Relaxed structures: Fm-3m YSe(100) on Fm-3m Ir(100)

4 cells of YSe(100) on 9 of Ir(100), with [01-1] along [011]; the film is strained by +0.1% and +0.1% in the plane and +0.2% along its normal. The learned potential PET-MAD placed the film on the substrate, for up to three pairs of terminations. DFT then relaxed up to 6 Å on each side of the interface, with the rest of the substrate held and the rest of the film rigid, and the same atoms of each slab alone.

The interface (63 Ir, 20 Se and 20 Y atoms), relaxed in r2SCAN+rVV10:
103
Lattice="8.1302 0 0 0 8.1302 0 0 0 40.32" pbc="T T F"
Ir 0.005 2.704 6.974
Ir 2.715 2.704 6.974
Ir 5.425 2.704 6.974
Ir 0.005 5.414 6.974
Ir 2.715 5.414 6.974
Ir 5.425 5.414 6.974
Ir 0.005 8.124 6.974
Ir 2.715 8.124 6.974
Ir 5.425 8.124 6.974
Ir 1.358 1.351 8.799
Ir 4.068 1.351 8.799
Ir 6.778 1.351 8.799
Ir 1.358 4.062 8.799
Ir 4.068 4.062 8.799
Ir 6.778 4.062 8.799
Ir 1.358 6.772 8.799
Ir 4.068 6.772 8.799
Ir 6.778 6.772 8.799
Ir 0.001 2.709 10.727
Ir 2.711 2.709 10.727
Ir 5.421 2.709 10.727
Ir 0.001 5.419 10.727
Ir 2.711 5.419 10.727
Ir 5.421 5.419 10.727
Ir 0.001 8.129 10.727
Ir 2.711 8.129 10.727
Ir 5.421 8.129 10.727
Ir 1.355 1.355 12.658
Ir 4.065 1.355 12.658
Ir 6.775 1.355 12.658
Ir 1.355 4.065 12.658
Ir 4.065 4.065 12.658
Ir 6.775 4.065 12.658
Ir 1.355 6.775 12.658
Ir 4.065 6.775 12.658
Ir 6.775 6.775 12.658
Ir 2.716 0 14.584
Ir 5.42 0 14.586
Ir 8.125 0 14.584
Ir 2.716 2.704 14.578
Ir 5.42 2.704 14.584
Ir 8.124 2.704 14.577
Ir 2.716 5.426 14.577
Ir 5.42 5.425 14.584
Ir 8.124 5.426 14.577
Ir 1.355 1.344 16.527
Ir 4.076 1.344 16.539
Ir 6.764 1.344 16.539
Ir 1.355 4.065 16.47
Ir 4.076 4.065 16.526
Ir 6.764 4.065 16.525
Ir 1.355 6.786 16.525
Ir 4.076 6.786 16.539
Ir 6.764 6.786 16.538
Ir 0.003 2.713 18.326
Ir 2.707 2.713 18.328
Ir 0.003 5.417 18.324
Ir 2.707 5.417 18.326
Ir 2.72 0 18.404
Ir 5.42 0 18.434
Ir 8.121 0 18.403
Ir 5.42 2.7 18.404
Ir 5.42 5.429 18.403
Y 3.465 1.944 20.797
Y 7.406 1.945 20.801
Y 3.463 6.132 20.804
Y 7.409 6.13 20.809
Se 1.37 4.039 21.807
Se 5.435 4.038 21.821
Se 1.37 8.104 21.821
Se 5.435 8.104 21.877
Se 3.402 2.007 24.575
Se 7.467 2.007 24.575
Y 1.369 4.04 24.566
Y 5.434 4.04 24.608
Se 3.402 6.073 24.575
Se 7.466 6.073 24.575
Y 1.369 8.105 24.608
Y 5.434 8.105 24.654
Y 3.402 2.007 27.487
Y 7.467 2.007 27.487
Se 1.369 4.039 27.487
Se 5.435 4.039 27.487
Y 3.402 6.072 27.487
Y 7.467 6.072 27.487
Se 1.369 8.104 27.487
Se 5.435 8.104 27.487
Se 3.401 2.002 30.278
Se 7.466 2.002 30.278
Se 3.401 6.067 30.278
Se 7.466 6.067 30.278
Y 1.37 4.033 30.423
Y 5.435 4.033 30.423
Y 1.37 8.098 30.423
Y 5.435 8.098 30.423
Y 3.402 2.004 33
Y 7.467 2.004 33
Y 3.402 6.069 33
Y 7.467 6.069 33
Se 1.369 4.037 33.395
Se 5.435 4.037 33.395
Se 1.369 8.102 33.395
Se 5.435 8.102 33.395

The strained slab of Fm-3m YSe(100) alone (20 Se and 20 Y atoms), relaxed in r2SCAN+rVV10:
40
Lattice="8.1302 0 0 0 8.1302 0 0 0 25.6" pbc="T T F"
Se 1.376 4.039 6.867
Se 5.44 4.04 6.867
Se 1.375 8.105 6.868
Se 5.441 8.104 6.867
Y 3.409 2.007 7.299
Y 7.472 2.008 7.298
Y 3.407 6.073 7.298
Y 7.474 6.072 7.298
Y 1.376 4.04 9.858
Y 5.441 4.037 9.858
Y 1.378 8.103 9.858
Y 5.439 8.106 9.858
Se 3.407 2.007 10.011
Se 7.475 2.006 10.011
Se 3.409 6.071 10.011
Se 7.472 6.072 10.01
Y 3.409 2.009 12.806
Y 7.474 2.009 12.806
Se 1.376 4.042 12.806
Se 5.441 4.042 12.806
Y 3.409 6.074 12.806
Y 7.474 6.074 12.806
Se 1.376 8.107 12.806
Se 5.441 8.107 12.806
Se 3.408 2.005 15.597
Se 7.473 2.005 15.597
Se 3.408 6.07 15.597
Se 7.473 6.07 15.597
Y 1.376 4.035 15.742
Y 5.441 4.035 15.742
Y 1.376 8.101 15.742
Y 5.441 8.101 15.742
Y 3.408 2.006 18.319
Y 7.473 2.006 18.319
Y 3.408 6.071 18.319
Y 7.473 6.071 18.319
Se 1.376 4.04 18.714
Se 5.441 4.04 18.714
Se 1.376 8.105 18.714
Se 5.441 8.105 18.714
